Relaxed point defects in Ba2NdAlO5 (P21)

Each is one defect in a periodic cell, named by the atoms that it adds and removes. Nearby atoms may have rearranged, and its site needn't be the most stable one. Unless it was free, the lattice is the bulk crystal's, which may come from another functional.

One O vacancy (Al6Ba12Nd6O29), relaxed in HSE06:
53
Lattice="-7.3699 -6.1459 0.0286 3.5461 -6.1459 -6.6819 3.8237 -6.1459 6.6532" pbc="T T T"
O 0.508 -8.074 -5.139
Nd -0.62 -12.308 -4.387
O 3.024 -9.102 -4.422
Ba 3.152 -6.157 -4.061
O -1.908 -10.661 -3.448
O -2.036 -7.637 -3.296
O -1.969 -13.753 -3.244
Ba 0.424 -9.249 -2.629
O 0.487 -12.158 -2.257
Nd 4.133 -9.248 -2.297
O 0.511 -6.047 -2.274
Nd -3.142 -9.252 -2.14
O 3.04 -11.173 -1.582
O -4.322 -11.169 -1.512
O 2.467 -13.992 -1.409
O 2.483 -7.858 -1.408
O -4.859 -7.844 -1.449
Al 1.823 -12.368 -1.106
Al -5.526 -6.238 -1.083
Al 1.83 -6.239 -1.103
Ba 5.594 -12.231 -0.972
Ba -1.798 -12.383 -0.898
Ba -1.796 -6.095 -0.945
O -1.451 -15.354 -0.66
O -1.351 -9.116 -0.592
O -1.391 -3.023 -0.603
O 1.408 -12.178 0.598
O -5.982 -6.177 0.621
O 1.385 -6.088 0.597
Ba 1.864 -15.36 0.923
Ba 1.834 -9.211 0.947
Ba 1.772 -3.04 0.938
Al -1.75 -15.435 1.112
Al -1.823 -9.287 1.107
Al -1.838 -3.154 1.097
O -2.495 -10.9 1.383
O 4.829 -10.882 1.395
O -2.508 -4.762 1.424
O -3.041 -8.067 1.52
O 4.364 -8.056 1.491
Nd 3.233 -6.154 2.244
Nd 3.219 -12.308 2.266
O -0.512 -9.097 2.28
Ba -0.373 -12.238 2.63
Ba -0.382 -6.158 2.602
O 1.963 -4.528 3.216
O 1.955 -10.69 3.276
O 1.878 -7.606 3.409
Ba 4.22 -9.226 4.03
Ba -3.163 -9.236 4.062
O -3.015 -12.138 4.401
Nd 0.605 -9.211 4.404
O -0.497 -11.139 5.188

One O vacancy (Al6Ba12Nd6O29, charge -1, atomic moments summing to 0.3 μB), relaxed in HSE06:
53
Lattice="-7.3699 -6.1459 0.0286 3.5461 -6.1459 -6.6819 3.8237 -6.1459 6.6532" pbc="T T T"
O 0.514 -8.085 -5.159
O 3.063 -9.027 -4.501
Nd -0.61 -12.295 -4.385
Ba 3.153 -6.143 -4.058
O -1.923 -10.701 -3.396
O -2.051 -7.668 -3.34
O -1.906 -13.764 -3.222
Ba 0.407 -9.244 -2.625
Nd 4.114 -9.255 -2.37
O 0.474 -12.131 -2.249
Nd -3.166 -9.255 -2.152
O 0.452 -6.125 -2.24
O 3.017 -11.149 -1.697
O -4.849 -7.807 -1.478
O 2.896 -4.923 -1.532
O 2.527 -13.928 -1.421
O 2.526 -7.817 -1.444
Al 1.823 -12.327 -1.111
Al -5.541 -6.221 -1.089
Al 1.793 -6.242 -1.097
Ba 5.519 -12.205 -0.966
Ba -1.849 -6.094 -0.95
Ba -1.813 -12.368 -0.907
O -1.621 -15.661 -0.718
O -1.357 -9.104 -0.597
O -1.408 -3.107 -0.628
O 1.56 -11.943 0.592
O -5.971 -6.189 0.628
O 1.387 -6.152 0.609
Ba 1.836 -15.389 0.912
Ba 1.893 -9.212 0.95
Ba 1.812 -3.05 0.9
Al -1.705 -15.433 1.072
Al -1.814 -9.285 1.11
Al -1.827 -3.161 1.08
O -2.497 -10.895 1.359
O 4.828 -10.868 1.494
O -3.013 -8.049 1.531
O 4.41 -8.045 1.477
O -2.458 -4.773 1.464
Nd 3.227 -12.316 2.26
O -0.488 -9.104 2.262
Nd 3.252 -6.16 2.266
Ba -0.358 -12.317 2.536
Ba -0.386 -6.228 2.585
O 1.953 -4.519 3.12
O 1.95 -10.723 3.307
O 1.898 -7.623 3.408
Ba 4.236 -9.286 4.002
Ba -3.208 -9.198 4.145
O -3.048 -12.111 4.425
Nd 0.6 -9.228 4.393
O -0.53 -11.1 5.227

One O vacancy (Al6Ba12Nd6O29, charge -2, atomic moments summing to 0.7 μB), loosely relaxed in HSE06:
53
Lattice="-7.3699 -6.1459 0.0286 3.5461 -6.1459 -6.6819 3.8237 -6.1459 6.6532" pbc="T T T"
O 0.773 -7.939 -5.04
Ba 3.302 -6.104 -4.348
Nd -0.489 -12.334 -4.192
Nd -0.495 -6.182 -4.189
O -1.953 -10.707 -3.544
O -2.008 -7.718 -3.387
O -1.848 -13.84 -3.2
Nd 3.958 -9.24 -2.607
Ba 0.31 -9.304 -2.49
Nd -3.219 -9.304 -2.297
O 0.214 -12.034 -1.944
O 0.244 -6.057 -1.939
O 2.77 -11.046 -1.834
O 2.48 -13.852 -1.636
O 2.465 -7.771 -1.557
O -4.692 -7.711 -1.563
O 2.802 -4.879 -1.604
Al 1.746 -12.32 -1.124
Al 1.763 -6.216 -1.079
Ba 5.251 -12.171 -0.954
Al -5.566 -6.246 -1.034
Ba -2.142 -6.111 -0.906
Ba -2.109 -12.565 -0.827
O 5.227 -9.305 -0.701
O -1.561 -9.144 -0.68
O -1.709 -3.157 -0.708
O 1.842 -12.099 0.625
O -5.574 -6.433 0.716
O 1.665 -6.152 0.677
Ba 2.007 -15.317 0.914
Ba 2.282 -9.302 0.891
Ba -5.16 -9.214 0.955
Al -1.769 -3.13 1.045
Al -1.634 -15.42 1.078
Al -1.729 -9.26 1.08
O -2.572 -10.765 1.476
O -2.703 -7.867 1.579
O 4.641 -7.885 1.619
O -2.452 -4.672 1.603
O 4.716 -10.691 1.671
O -0.204 -2.907 1.802
O -0.218 -9.163 1.946
Ba -0.256 -12.359 2.394
Ba -0.285 -6.315 2.417
Nd 3.322 -6.171 2.426
O 1.878 -10.808 3.327
O 1.959 -4.583 3.307
O 1.905 -7.677 3.365
Nd 0.511 -9.252 4.218
Ba 4.17 -9.232 4.16
Ba -3.393 -9.334 4.537
O -3.221 -12.376 4.665
O -0.785 -10.979 5.135

One O vacancy (Al6Ba12Nd6O29, charge -3, atomic moments summing to 0.3 μB), loosely relaxed in HSE06:
53
Lattice="-7.3699 -6.1459 0.0286 3.5461 -6.1459 -6.6819 3.8237 -6.1459 6.6532" pbc="T T T"
O 0.839 -7.87 -5.075
Ba 3.315 -6.063 -4.412
Nd -0.471 -12.352 -4.191
Nd -0.497 -6.18 -4.186
O -1.957 -10.729 -3.576
O -1.962 -7.735 -3.343
O -1.776 -13.908 -3.21
Nd 3.937 -9.204 -2.611
Ba 0.305 -9.327 -2.504
Nd -3.227 -9.32 -2.301
O 0.197 -12.019 -1.934
O 0.235 -6.012 -1.925
O 2.738 -11.016 -1.813
O 2.436 -13.844 -1.713
O -4.669 -7.696 -1.584
O 2.816 -4.899 -1.588
O 2.395 -7.799 -1.521
Al 1.733 -12.321 -1.137
Al 1.748 -6.216 -1.075
Al -5.579 -6.248 -1.017
Ba 5.252 -12.142 -0.927
Ba -2.159 -6.095 -0.9
Ba -2.114 -12.565 -0.838
O -1.537 -9.271 -0.685
O 5.144 -9.216 -0.69
O -1.734 -3.211 -0.698
O 1.85 -12.162 0.614
O -5.524 -6.528 0.719
O 1.665 -6.131 0.679
Ba 1.933 -15.28 0.91
Ba 2.319 -9.303 0.864
Ba -5.124 -9.222 0.968
Al -1.759 -3.111 1.048
Al -1.599 -15.426 1.065
Al -1.708 -9.24 1.071
O -2.617 -7.768 1.45
O -2.626 -10.676 1.557
O 4.672 -7.832 1.594
O 4.668 -10.64 1.68
O -2.454 -4.616 1.688
O -0.176 -2.915 1.765
O -0.205 -9.143 1.939
Ba -0.278 -12.405 2.428
Ba -0.262 -6.292 2.434
Nd 3.325 -6.17 2.432
O 1.835 -10.845 3.328
O 1.947 -7.738 3.326
O 1.895 -4.637 3.356
Ba 4.179 -9.213 4.141
Nd 0.5 -9.256 4.21
O -3.205 -12.444 4.641
Ba -3.406 -9.386 4.624
O -0.797 -10.979 5.166

One O vacancy (Al6Ba12Nd6O29, charge -4), relaxed in HSE06:
53
Lattice="-7.3699 -6.1459 0.0286 3.5461 -6.1459 -6.6819 3.8237 -6.1459 6.6532" pbc="T T T"
O 0.997 -7.804 -5.137
Nd -0.6 -12.323 -4.407
Ba 3.237 -6.191 -4.164
Nd -0.341 -6.224 -4.057
O -1.971 -7.706 -3.418
O -1.896 -13.855 -3.267
O -1.941 -10.788 -3.32
O 0.549 -12.4 -2.497
Nd 4 -9.256 -2.487
Nd -3.284 -9.233 -2.356
Ba 0.313 -9.571 -2.33
O 0.187 -5.896 -1.767
O 2.693 -10.967 -1.729
O 2.397 -7.679 -1.725
O 2.718 -13.782 -1.614
O 2.718 -4.787 -1.576
O -4.818 -7.713 -1.48
Al 1.636 -12.348 -1.015
Al -5.652 -6.208 -1.037
Al 1.75 -6.178 -1.035
Ba -1.86 -12.407 -0.909
Ba 5.045 -12.263 -0.854
Ba -2.197 -6.152 -0.919
O 5.364 -9.503 -0.662
O -1.694 -8.922 -0.727
O -1.643 -3.178 -0.709
O 2.398 -12.296 0.655
O -5.925 -6.363 0.694
O 1.692 -6.231 0.709
Ba 2.149 -15.16 0.859
Ba 2.154 -9.415 0.908
Ba -5.226 -9.336 0.947
Al -1.788 -9.25 1.013
Al -1.737 -3.14 1.04
Al -1.59 -15.389 1.113
O -2.672 -10.74 1.378
O -2.861 -7.902 1.498
O -2.599 -4.612 1.513
O -2.619 -13.989 1.646
O 4.861 -10.678 1.808
O -0.232 -3.145 1.912
Ba -0.098 -12.334 2.031
O -0.393 -9.058 2.067
Nd 3.319 -6.185 2.449
Ba -0.418 -6.259 2.582
O 1.911 -10.795 3.213
O 1.884 -4.626 3.275
O 1.942 -7.743 3.378
Nd 0.509 -9.294 4.213
Ba 4.145 -9.231 4.172
Ba -3.331 -9.117 4.395
O -3.293 -12.209 4.692
O -0.801 -10.938 5.309

La in place of one Ba atom (Al6Ba11LaNd6O30, charge +1), relaxed in r2SCAN:
54
Lattice="-7.3699 -6.1459 0.0286 3.5461 -6.1459 -6.6819 3.8237 -6.1459 6.6532" pbc="T T T"
O 0.367 -8.11 -5.336
Nd -0.529 -12.257 -4.438
O 2.942 -8.698 -4.374
La 3.371 -6.139 -4.016
O -2.057 -10.748 -3.579
O -2.065 -13.618 -3.247
O -1.881 -7.627 -3.243
Ba 0.431 -9.16 -2.677
O 0.565 -6.062 -2.355
O 0.521 -12.07 -2.324
Nd -3.193 -9.201 -2.228
Nd 4.179 -9.222 -2.193
O -4.248 -11.289 -1.694
O 2.44 -13.941 -1.502
O 3.05 -11.124 -1.431
O 2.444 -7.897 -1.367
O -4.868 -7.842 -1.327
Al 1.849 -6.254 -1.155
Al 1.804 -12.338 -1.113
Al -5.58 -6.248 -1.028
Ba -1.688 -12.277 -0.888
Ba 5.675 -12.305 -0.931
Ba -1.676 -6.092 -0.912
O -1.316 -15.33 -0.575
O -1.308 -9.192 -0.581
O -1.276 -3.028 -0.578
O 1.348 -6.002 0.522
O 1.285 -12.249 0.573
O -6.226 -6.197 0.637
Ba 1.684 -15.255 0.871
Ba 1.666 -9.261 0.908
Ba 1.683 -3.028 0.948
Al -1.846 -9.316 1.101
Al 5.574 -9.343 1.1
Al -1.821 -3.067 1.102
O -2.522 -10.931 1.379
O 4.203 -8.265 1.448
O 5.222 -11.062 1.476
O -3.054 -8.076 1.505
O -2.342 -4.713 1.506
Nd 3.264 -12.286 2.204
Nd 3.182 -6.206 2.181
O -0.57 -15.062 2.333
O -0.588 -9.151 2.347
Ba -0.389 -12.267 2.691
Ba -0.388 -6.232 2.686
O 1.913 -4.523 3.199
O 1.926 -10.721 3.271
O 1.849 -7.62 3.424
Ba -3.099 -9.32 4.019
Ba 4.247 -9.219 4.009
O -2.977 -12.184 4.346
Nd 0.621 -9.238 4.497
O -0.557 -11.116 5.369

La in place of one Ba atom (Al6Ba11LaNd6O30, charge -1, atomic moments summing to 0.8 μB), loosely relaxed in r2SCAN:
54
Lattice="-7.3699 -6.1459 0.0286 3.5461 -6.1459 -6.6819 3.8237 -6.1459 6.6532" pbc="T T T"
O 0.34 -8.178 -5.235
Nd -0.575 -12.292 -4.46
O 2.952 -8.893 -4.467
Ba 3.223 -6 -4.209
O -1.839 -10.498 -3.738
O -2.031 -7.646 -3.381
O -1.958 -13.677 -3.228
Ba 0.431 -9.255 -2.66
Nd 4.038 -9.194 -2.371
O 0.501 -12.15 -2.265
O 0.544 -6.099 -2.308
Nd -3.166 -9.298 -2.186
O 3.029 -11.208 -1.648
O -4.285 -11.237 -1.529
O -4.79 -7.835 -1.514
O 2.405 -7.919 -1.284
O 2.424 -14.022 -1.24
Al 1.81 -12.36 -1.08
Al -5.521 -6.254 -1.07
Al 1.831 -6.262 -1.116
Ba 5.614 -12.133 -1.006
Ba -1.766 -6.141 -0.933
Ba -1.738 -12.463 -0.834
O -1.7 -15.333 -0.706
O -1.271 -9.135 -0.603
O -1.353 -2.971 -0.621
O 1.486 -12.023 0.626
O -5.895 -6.506 0.625
O 1.322 -6.016 0.559
Ba 1.767 -3.004 0.915
Ba 1.804 -9.257 0.974
Al -1.759 -15.4 1.053
La 1.7 -15.039 1.117
Al -1.795 -9.286 1.095
Al -1.86 -3.127 1.054
O -2.513 -10.872 1.338
O 4.819 -10.815 1.388
O -2.954 -8.006 1.433
O -2.348 -4.793 1.397
O 4.478 -7.967 1.523
Nd 3.204 -6.119 2.184
O -0.496 -15.362 2.327
Nd 3.271 -12.257 2.262
O -0.524 -9.125 2.322
Ba -0.45 -12.301 2.621
Ba -0.41 -6.248 2.594
O 1.946 -4.51 3.218
O 1.96 -10.716 3.349
O 1.883 -7.633 3.36
Ba 4.244 -9.14 3.982
Ba -3.202 -9.236 4.224
O -2.97 -12.228 4.345
Nd 0.603 -9.222 4.486
O -0.468 -11.174 5.251

La in place of one Ba atom (Al6Ba11LaNd6O30, atomic moments summing to 0.4 μB), relaxed in r2SCAN:
54
Lattice="-7.3699 -6.1459 0.0286 3.5461 -6.1459 -6.6819 3.8237 -6.1459 6.6532" pbc="T T T"
Al 1.729 -9.204 -5.565
O 0.386 -8.079 -5.34
Nd -0.522 -12.249 -4.426
O 2.95 -8.708 -4.358
La 3.365 -6.171 -4.02
O -2.072 -10.74 -3.659
O -2.029 -13.636 -3.244
O -1.836 -7.623 -3.224
Ba 0.424 -9.108 -2.606
O 0.573 -6.009 -2.354
O 0.509 -12.05 -2.321
Nd -3.201 -9.203 -2.268
Nd 4.178 -9.227 -2.19
O -4.23 -11.269 -1.784
O 2.454 -13.911 -1.539
O 3.012 -11.072 -1.357
O 2.507 -7.819 -1.369
O -4.852 -7.826 -1.334
Al 1.866 -6.191 -1.158
Al 1.793 -12.326 -1.119
Al -5.607 -6.256 -1.013
Ba -1.718 -12.254 -0.873
Ba 5.646 -12.29 -0.946
Ba -1.669 -6.063 -0.891
O -1.32 -15.385 -0.582
O -1.44 -9.519 -0.644
O -1.275 -3.027 -0.567
O 1.516 -5.739 0.51
O 1.266 -12.304 0.572
O -6.263 -6.258 0.638
Ba 1.693 -15.227 0.857
Ba 1.658 -9.281 0.883
Ba 1.72 -3.032 0.963
Al -1.82 -9.344 1.082
Al 5.577 -9.347 1.095
O 4.2 -8.275 1.441
O 5.26 -11.069 1.498
O -2.569 -10.923 1.459
O -2.987 -8.054 1.482
O -2.347 -4.698 1.518
Nd 3.265 -12.253 2.202
Nd 3.174 -6.214 2.178
O -0.562 -15.007 2.295
O -0.608 -9.303 2.401
Ba -0.388 -6.307 2.592
Ba -0.392 -12.242 2.7
O 1.908 -4.547 3.246
O 1.916 -10.733 3.297
O 1.822 -7.643 3.411
Ba -3.091 -9.349 4.005
Ba 4.245 -9.211 4.013
O -2.999 -12.218 4.361
Nd 0.61 -9.258 4.503
O -0.638 -11.073 5.429

La in place of one Ba atom (Al6Ba11LaNd6O30, charge -3, atomic moments summing to 0.8 μB), loosely relaxed in r2SCAN:
54
Lattice="-7.3699 -6.1459 0.0286 3.5461 -6.1459 -6.6819 3.8237 -6.1459 6.6532" pbc="T T T"
O 0.49 -8.122 -5.168
O 3.111 -8.9 -4.574
Nd -0.561 -12.319 -4.486
Ba 3.306 -6.05 -4.271
Nd -0.353 -6.164 -4.126
O -1.863 -10.568 -3.695
O -1.916 -13.768 -3.276
O -1.93 -7.654 -3.293
O 0.56 -12.401 -2.447
Ba 0.371 -9.568 -2.423
Nd 3.976 -9.171 -2.396
Nd -3.236 -9.262 -2.276
O 0.41 -5.737 -1.974
O -4.291 -11.229 -1.538
O 2.812 -11.063 -1.542
O -4.896 -7.91 -1.498
O 2.544 -13.937 -1.384
O 2.246 -7.865 -1.45
Al -5.568 -6.307 -1.076
Al 1.638 -12.348 -0.959
Ba 5.396 -12.151 -0.957
Al 1.81 -6.209 -1.042
Ba -1.826 -12.449 -0.877
Ba -1.879 -6.209 -0.851
O -1.806 -15.379 -0.69
O -1.521 -8.992 -0.676
O -1.455 -3.055 -0.632
O -5.867 -6.578 0.632
O 1.45 -6.111 0.678
O 1.982 -12.527 0.812
Ba 1.874 -9.337 0.941
Ba -5.448 -9.234 0.979
Al -1.732 -15.361 1.066
La 1.869 -14.929 1.108
Al -1.796 -9.292 1.053
Al -1.802 -3.14 1.088
O -2.708 -10.756 1.381
O -2.863 -7.929 1.427
O 4.576 -7.87 1.512
O -2.336 -4.772 1.485
O 4.862 -10.734 1.554
O -0.359 -15.188 2.177
O -0.51 -9.15 2.266
Nd 3.209 -6.151 2.313
Ba -0.281 -12.246 2.371
Ba -0.467 -6.341 2.709
O 1.924 -10.741 3.235
O 1.815 -4.61 3.328
O 1.867 -7.683 3.431
Ba 4.153 -9.127 4.057
Ba -3.26 -9.165 4.294
Nd 0.563 -9.297 4.443
O -3.097 -12.251 4.468
O -0.507 -11.234 5.247

La in place of one Ba atom (Al6Ba11LaNd6O30, charge -2, atomic moments summing to 0.4 μB), loosely relaxed in r2SCAN:
54
Lattice="-7.3699 -6.1459 0.0286 3.5461 -6.1459 -6.6819 3.8237 -6.1459 6.6532" pbc="T T T"
O 0.414 -8.163 -5.183
O 3.071 -8.854 -4.57
Nd -0.555 -12.319 -4.423
Nd -0.424 -6.147 -4.215
Ba 3.289 -6.035 -4.246
O -1.847 -10.527 -3.718
O -1.972 -7.646 -3.306
O -1.933 -13.745 -3.236
Ba 0.397 -9.476 -2.49
Nd 3.977 -9.185 -2.412
O 0.468 -12.306 -2.259
Nd -3.222 -9.284 -2.232
O 0.438 -5.851 -2.073
O 2.825 -11.067 -1.552
O -4.296 -11.238 -1.533
O -4.877 -7.906 -1.492
O 2.55 -13.961 -1.426
O 2.303 -7.884 -1.401
Al -5.542 -6.298 -1.061
Al 1.813 -6.23 -1.06
Al 1.759 -12.4 -1.024
Ba 5.443 -12.131 -0.981
Ba -1.853 -12.447 -0.833
Ba -1.86 -6.191 -0.845
O -1.82 -15.39 -0.705
O -1.461 -9.011 -0.656
O -1.427 -3.083 -0.621
O 1.771 -12.477 0.749
O -5.829 -6.549 0.653
O 1.412 -6.109 0.652
Ba 1.908 -9.309 0.95
Ba -5.46 -9.206 0.978
Al -1.742 -15.375 1.051
La 1.791 -14.971 1.118
Al -1.786 -9.27 1.073
Al -1.827 -3.141 1.089
O -2.665 -10.761 1.387
O 4.847 -10.766 1.507
O -2.84 -7.902 1.463
O 4.551 -7.889 1.506
O -2.326 -4.777 1.527
O -0.408 -15.233 2.228
O -0.467 -9.144 2.245
Nd 3.224 -6.138 2.287
Ba -0.352 -12.246 2.509
Ba -0.422 -6.351 2.672
O 1.926 -10.74 3.234
O 1.828 -4.606 3.296
O 1.903 -7.681 3.412
Ba 4.19 -9.16 4.025
Ba -3.259 -9.199 4.297
Nd 0.591 -9.294 4.445
O -3.058 -12.238 4.455
O -0.481 -11.235 5.225

La in place of one Ba atom (Al6Ba11LaNd6O30, charge +1), relaxed in HSE06:
54
Lattice="-7.3699 -6.1459 0.0286 3.5461 -6.1459 -6.6819 3.8237 -6.1459 6.6532" pbc="T T T"
Al 1.7 -9.216 -5.569
O 0.351 -8.12 -5.241
Nd -0.507 -12.26 -4.377
O 2.971 -8.7 -4.419
La 3.411 -6.137 -4.057
O -2.029 -10.738 -3.581
O -2.078 -13.607 -3.236
O -1.909 -7.612 -3.238
Ba 0.399 -9.153 -2.642
O 0.498 -12.069 -2.278
Nd -3.217 -9.201 -2.283
O 0.528 -6.073 -2.298
Nd 4.16 -9.221 -2.24
O -4.238 -11.309 -1.768
O 2.448 -13.955 -1.516
O 3.074 -11.139 -1.515
O 2.45 -7.916 -1.379
O -4.86 -7.859 -1.342
Al 1.869 -6.263 -1.16
Al 1.833 -12.34 -1.122
Ba 5.621 -12.296 -0.951
Al -5.555 -6.252 -1.038
Ba -1.738 -12.265 -0.905
Ba -1.739 -6.086 -0.93
O -1.417 -15.319 -0.588
O -1.415 -9.181 -0.599
O -1.384 -3.013 -0.592
O 1.449 -5.999 0.538
O 1.393 -12.236 0.587
O -6.122 -6.191 0.655
Ba 1.735 -15.234 0.888
Ba 1.712 -9.246 0.92
Ba 1.736 -3.013 0.963
Al -1.874 -9.323 1.105
Al 5.551 -9.347 1.108
O -2.526 -10.951 1.394
O 5.221 -11.079 1.485
O 4.183 -8.281 1.522
O -2.353 -4.728 1.521
O -3.08 -8.097 1.58
Nd 3.198 -6.203 2.227
O -0.542 -15.059 2.286
Nd 3.285 -12.289 2.262
O -0.565 -9.152 2.297
Ba -0.36 -6.227 2.649
Ba -0.358 -12.26 2.654
O 1.934 -4.51 3.198
O 1.95 -10.707 3.266
O 1.827 -7.602 3.423
Ba 4.217 -9.21 4.049
Ba -3.118 -9.326 4.055
O -3.004 -12.191 4.388
Nd 0.602 -9.235 4.437
O -0.533 -11.132 5.286

La in place of one Ba atom (Al6Ba11LaNd6O30, atomic moments summing to 0.4 μB), relaxed in HSE06:
54
Lattice="-7.3699 -6.1459 0.0286 3.5461 -6.1459 -6.6819 3.8237 -6.1459 6.6532" pbc="T T T"
Al 1.709 -9.208 -5.551
O 0.385 -8.083 -5.22
O 2.995 -8.714 -4.411
Nd -0.496 -12.254 -4.347
La 3.404 -6.185 -4.074
O -2.048 -10.741 -3.663
O -2.05 -13.624 -3.232
O -1.862 -7.617 -3.212
Ba 0.375 -9.096 -2.549
O 0.473 -12.043 -2.257
Nd -3.227 -9.213 -2.321
O 0.533 -6.003 -2.299
Nd 4.159 -9.228 -2.239
O -4.242 -11.278 -1.865
O 2.462 -13.918 -1.549
O 3.022 -11.072 -1.436
O -4.842 -7.845 -1.354
O 2.52 -7.826 -1.382
Al 1.878 -6.193 -1.164
Al 1.816 -12.326 -1.12
Ba 5.583 -12.289 -0.965
Al -5.584 -6.264 -1.025
Ba -1.798 -12.24 -0.886
Ba -1.746 -6.058 -0.919
O -1.563 -9.521 -0.656
O -1.414 -15.373 -0.601
O -1.382 -3.004 -0.58
O 1.625 -5.72 0.515
O 1.377 -12.288 0.596
O -6.163 -6.25 0.655
Ba 1.758 -15.215 0.878
Ba 1.723 -9.291 0.89
Ba 1.79 -3.017 0.976
Al -1.846 -9.352 1.09
Al 5.56 -9.349 1.095
O 5.253 -11.078 1.495
O -2.549 -10.953 1.495
O 4.191 -8.285 1.505
O -2.356 -4.714 1.523
O -3.016 -8.081 1.566
O -0.531 -15.001 2.235
Nd 3.194 -6.209 2.213
Nd 3.291 -12.261 2.269
O -0.572 -9.298 2.347
Ba -0.359 -6.295 2.564
Ba -0.365 -12.237 2.668
O 1.934 -4.536 3.248
O 1.945 -10.711 3.289
O 1.808 -7.623 3.395
Ba -3.093 -9.384 4.032
Ba 4.203 -9.187 4.054
O -3.038 -12.243 4.408
Nd 0.592 -9.247 4.434
O -0.629 -11.081 5.325

La in place of one Ba atom (Al6Ba11LaNd6O30, charge -1), loosely relaxed in HSE06:
54
Lattice="-7.3699 -6.1459 0.0286 3.5461 -6.1459 -6.6819 3.8237 -6.1459 6.6532" pbc="T T T"
Al 1.72 -9.201 -5.538
O 0.41 -8.051 -5.236
O 3.013 -8.72 -4.407
Nd -0.477 -12.221 -4.294
La 3.385 -6.202 -4.058
O -2.09 -10.75 -3.707
O -2.023 -13.639 -3.246
O -1.846 -7.615 -3.21
Nd -3.246 -9.206 -2.352
Ba 0.342 -9.02 -2.418
Nd 4.149 -9.25 -2.266
O 0.527 -5.962 -2.316
O 0.434 -12.005 -2.21
O -4.294 -11.217 -1.893
O 2.474 -13.87 -1.577
O -4.82 -7.789 -1.372
O 2.623 -7.73 -1.43
O 2.981 -11.007 -1.334
Al 1.855 -6.159 -1.158
Al 1.8 -12.301 -1.11
Ba 5.57 -12.277 -0.972
Al -5.619 -6.24 -1.02
Ba -1.879 -12.267 -0.862
Ba -1.76 -6.034 -0.916
O -1.673 -9.644 -0.697
O -1.414 -15.411 -0.624
O -1.359 -2.988 -0.571
O 1.669 -5.613 0.506
O 1.354 -12.328 0.608
O -6.236 -6.292 0.639
Ba 1.776 -15.198 0.866
Ba 1.786 -9.34 0.891
Ba -5.537 -9.117 1.004
Al -1.781 -9.307 1.056
Al 5.574 -9.343 1.075
O 5.276 -11.067 1.5
O -2.564 -10.895 1.53
O 4.234 -8.236 1.478
O -2.346 -4.711 1.506
O -2.942 -8.017 1.572
O -0.516 -14.968 2.195
Nd 3.194 -6.188 2.198
Nd 3.292 -12.243 2.266
O -0.566 -9.364 2.399
Ba -0.35 -6.396 2.452
Ba -0.369 -12.22 2.674
O 1.923 -10.725 3.322
O 1.946 -4.54 3.252
O 1.829 -7.636 3.382
Ba -3.059 -9.395 4.005
Ba 4.201 -9.168 4.046
O -3.056 -12.253 4.394
Nd 0.594 -9.244 4.446
O -0.733 -10.995 5.376
